Relaxed structures: Zn0.875Mg0.125S0.125Te0.875/Cd0.8125Mg0.1875S0.1875Se0.8125 on InP(001)

Each layer is strained to the substrate's lattice, and an alloy is one quasirandom cell.

Bulk Zn0.875Mg0.125S0.125Te0.875, strained in its (001) plane (2 Mg, 2 S, 14 Te and 14 Zn atoms), relaxed in r2SCAN+rVV10:
32
Lattice="8.3226 0 0 0 8.3226 0 0 0 12.4391" pbc="T T T"
Zn 0.016 4.004 0.616
Zn 0.105 0.128 0.733
Zn 4.181 4.171 0.778
Zn 4.017 8.302 0.889
Te 2.043 4.18 2.236
S 2.028 8.251 2.178
Te 6.266 0.034 2.285
Te 6.306 4.139 2.269
Mg 2.078 1.852 3.683
Zn 2.012 6.381 3.664
Zn 6.277 6.239 3.824
Zn 6.279 2.099 3.884
Te 4.112 6.212 5.296
Te 4.182 2.14 5.39
Te 0.025 6.278 5.407
Te 0.007 2.068 5.474
Mg 4.165 0.001 7.032
Zn 0.015 4.188 6.997
Zn 4.149 4.184 7.005
Zn 8.297 8.316 7.044
Te 2.067 4.133 8.604
Te 6.26 4.147 8.611
Te 2 0.04 8.678
Te 6.306 0.053 8.7
Zn 2.067 6.225 10.135
Zn 6.265 6.25 10.158
Zn 1.921 2.103 10.286
Zn 6.409 2.1 10.328
S 0.027 2.057 11.722
Te 4.142 2.054 11.717
Te 0.014 6.248 11.711
Te 4.155 6.264 11.691

A superlattice of the two layers (20 Cd, 7 Mg, 8 S, 19 Se, 21 Te and 21 Zn atoms), relaxed in r2SCAN:
96
Lattice="8.3226 0 0 0 8.3226 0 0 0 37.3574" pbc="T T T"
Zn 0.022 4.156 0.674
Zn 4.146 4.179 0.726
Zn 0.14 8.277 0.854
Zn 4.021 8.285 0.878
S 2.077 8.212 2.236
Te 2.063 4.208 2.263
Te 6.264 4.164 2.256
Te 6.249 8.314 2.307
Mg 2.064 1.859 3.673
Zn 2.07 6.372 3.735
Zn 6.272 2.1 3.856
Zn 6.257 6.221 3.872
Te 4.177 2.133 5.38
Te 4.132 6.21 5.385
Te 0.033 6.28 5.418
Te 8.318 2.078 5.459
Zn 8.3 0.009 7.042
Zn 0.017 4.19 7.002
Zn 4.154 4.151 7.035
Mg 4.178 0.031 7.071
Te 2.062 4.129 8.616
Te 6.27 4.143 8.625
Te 1.997 0.047 8.689
Te 6.325 0.058 8.718
Zn 2.06 6.226 10.146
Zn 6.268 6.248 10.17
Zn 1.919 2.107 10.303
Zn 6.43 2.107 10.343
S 0.032 2.076 11.75
Te 4.152 2.07 11.713
Te 0.011 6.24 11.737
Te 4.155 6.273 11.696
Zn 0.011 4.007 13.117
Zn 0.1 0.137 13.178
Zn 4.187 4.179 13.223
Zn 4.022 0 13.322
S 2.034 8.277 14.599
Te 6.264 0.054 14.725
Te 2.067 4.176 14.7
Te 6.281 4.141 14.759
Mg 2.103 1.844 16.141
Zn 2.049 6.406 16.073
Zn 6.273 6.272 16.28
Zn 6.236 2.089 16.373
Te 4.105 6.354 17.728
Te 0.06 6.293 17.783
Te 4.16 2.018 17.917
Te 0.016 2.084 17.886
Cd 4.08 4.245 19.552
Cd 0.075 4.218 19.654
Cd 0.038 8.317 19.7
Mg 4.09 8.286 19.702
Se 6.21 4.196 21.144
S 2.11 4.188 21.175
S 2.138 8.314 21.153
Se 6.17 8.3 21.159
Cd 2.12 2.088 22.621
Cd 6.191 2.088 22.736
Cd 2.118 6.252 22.66
Cd 6.2 6.245 22.799
Se 0.028 2.063 24.232
Se 0.039 6.256 24.274
Se 4.117 2.066 24.359
Se 4.114 6.256 24.392
Cd 0.002 4.146 25.84
Mg 4.151 4.151 25.82
Cd 0.057 0.011 25.893
Mg 4.081 0.007 25.883
Se 2.14 4.151 27.372
Se 6.178 4.151 27.369
S 2.137 8.32 27.36
Se 6.18 8.319 27.352
Cd 2.112 2.016 28.909
Cd 2.109 6.293 28.904
Cd 6.213 2.066 28.985
Cd 6.218 6.242 28.979
Se 0.027 2.071 30.512
Se 0.027 6.231 30.517
Se 4.134 2.01 30.6
Se 4.136 6.289 30.594
Cd 0.048 4.146 32.133
Cd 4.117 4.15 32.133
Cd 0.055 8.316 32.125
Mg 4.087 8.31 32.142
S 2.133 8.313 33.595
Se 6.187 8.321 33.59
S 2.08 4.145 33.66
Se 6.246 4.135 33.706
Cd 2.104 2.051 35.103
Cd 2.089 6.247 35.091
Cd 6.242 6.282 35.24
Cd 6.223 2.012 35.286
Se 0.065 2.007 36.798
Se 4.097 2.031 36.843
Se 0.052 6.27 36.767
Se 4.116 6.275 36.787
